Relaxed crystal structures

BaMg3TiN4 (Cm), relaxed in r2SCAN:
{"group": "Cm", "cell": {"a": 11.807, "b": 3.516, "c": 8.434, "beta": 134.28}, "sites": [["Ba", "2a", 0, 0, 0], ["Mg", "2a", 0.1848, 0, 0.5553], ["Mg", "2a", 0.3748, 0, 0.1948], ["Mg", "2a", 0.651, 0, 0.8303], ["Ti", "2a", 0.8204, 0, 0.4572], ["N", "2a", 0.2541, 0, 0.8546], ["N", "2a", 0.4044, 0, 0.6183], ["N", "2a", 0.62, 0, 0.3696], ["N", "2a", 0.7781, 0, 0.1967]]}

Y4InN3 (Cmcm), relaxed in r2SCAN:
{"group": "Cmcm", "cell": {"a": 3.498, "b": 33.037, "c": 4.858}, "sites": [["Y", "4c", 0, 0.0671, 0.25], ["Y", "4c", 0, 0.3769, 0.25], ["Y", "4c", 0, 0.1722, 0.25], ["Y", "4c", 0, 0.2752, 0.25], ["In", "4c", 0, 0.4754, 0.25], ["N", "4c", 0, 0.6164, 0.25], ["N", "4c", 0, 0.8292, 0.25], ["N", "4c", 0, 0.7232, 0.25]]}

ZnBeGe2N4 (Pc), relaxed in r2SCAN:
{"group": "Pn", "cell": {"a": 6.157, "b": 5.309, "c": 5.012, "beta": 90.1}, "sites": [["Zn", "2a", 0.625, 0.8328, 0], ["Be", "2a", 0.8735, 0.3366, 0.0015], ["Ge", "2a", 0.125, 0.8259, 0.0003], ["Ge", "2a", 0.3747, 0.3398, 0.0003], ["N", "2a", 0.6192, 0.835, 0.4047], ["N", "2a", 0.8606, 0.3405, 0.3543], ["N", "2a", 0.1315, 0.8033, 0.3723], ["N", "2a", 0.3886, 0.3529, 0.3723]]}

Ca7Ge3N2 (C2/m), relaxed in r2SCAN:
{"group": "C2/m", "cell": {"a": 9.577, "b": 9.459, "c": 12.028, "beta": 100}, "sites": [["Ca", "4g", 0, 0.2795, 0], ["Ca", "8j", 0.095, 0.2257, 0.3992], ["Ca", "8j", 0.2901, 0.2728, 0.1931], ["Ca", "4i", 0.0497, 0, 0.1635], ["Ca", "4i", 0.5222, 0, 0.218], ["Ge", "4i", 0.2542, 0, 0.0017], ["Ge", "4i", 0.3638, 0, 0.4427], ["Ge", "4i", 0.8057, 0, 0.4102], ["N", "8j", 0.0432, 0.2446, 0.2085]]}
